Relaxed structures: Al2WO6

One point defect at a time was put into Al2WO6: Al vacancy; F interstitial; H interstitial. The perfect cell has 27 atoms. Its lattice was held, and the atoms relaxed.

Al2WO6 (P-31m), relaxed in LAK (VASP):
{"group": "P-31m", "cell": {"a": 4.776, "c": 4.29}, "sites": [["Al", "2c", "1/3", "2/3", 0], ["O", "6k", 0, 0.3319, 0.2396], ["W", "1b", 0, 0, 0.5]]}

Al2WO6 (P-31m), relaxed in TM (VASP):
{"group": "P-31m", "cell": {"a": 4.771, "c": 4.285}, "sites": [["Al", "2c", "1/3", "2/3", 0], ["O", "6k", 0, 0.3329, 0.2401], ["W", "1b", 0, 0, 0.5]]}

A neutral Al vacancy in Al2WO6 (P-31m), 27-atom cell, spin-polarized, relaxed in r2SCAN (VASP):
{"group": "R32", "cell": {"a": 8.242, "c": 12.837}, "sites": [["Al", "6c", 0, 0, 0.1744], ["Al", "9e", 0, 0.3281, 0.5], ["O", "18f", 0.0935, 0.5463, 0.0791], ["O", "18f", 0.1068, 0.5503, 0.4188], ["O", "18f", 0.1096, 0.2212, 0.0899], ["W", "9d", 0, 0.6762, 0]]}

A neutral Al vacancy in Al2WO6 (P-31m), 27-atom cell, spin-polarized, relaxed in PBEsol (GPAW):
{"group": "R32", "cell": {"a": 8.273, "c": 12.839}, "sites": [["Al", "6c", 0, 0, 0.1681], ["Al", "9e", 0, 0.3225, 0.5], ["O", "18f", 0.0965, 0.5561, 0.0844], ["O", "18f", 0.1075, 0.5496, 0.4196], ["O", "18f", 0.1088, 0.2219, 0.0875], ["W", "9d", 0, 0.6663, 0]]}

A neutral Al vacancy in Al2WO6 (P-31m), 27-atom cell, spin-polarized, relaxed in LAK (VASP):
{"group": "R32", "cell": {"a": 8.272, "c": 12.869}, "sites": [["Al", "6c", 0, 0, 0.1746], ["Al", "9e", 0, 0.3278, 0.5], ["O", "18f", 0.0936, 0.5464, 0.079], ["O", "18f", 0.1068, 0.5503, 0.4189], ["O", "18f", 0.1095, 0.2212, 0.0901], ["W", "9d", 0, 0.6766, 0]]}

A neutral Al vacancy in Al2WO6 (P-31m), 27-atom cell, spin-polarized, relaxed in TM (VASP):
{"group": "R32", "cell": {"a": 8.263, "c": 12.855}, "sites": [["Al", "6c", 0, 0, 0.1709], ["Al", "9e", 0, 0.3245, 0.5], ["O", "18f", 0.0974, 0.5522, 0.0824], ["O", "18f", 0.1076, 0.2255, 0.7527], ["O", "18f", 0.1081, 0.2207, 0.0888], ["W", "9d", 0, 0.671, 0]]}
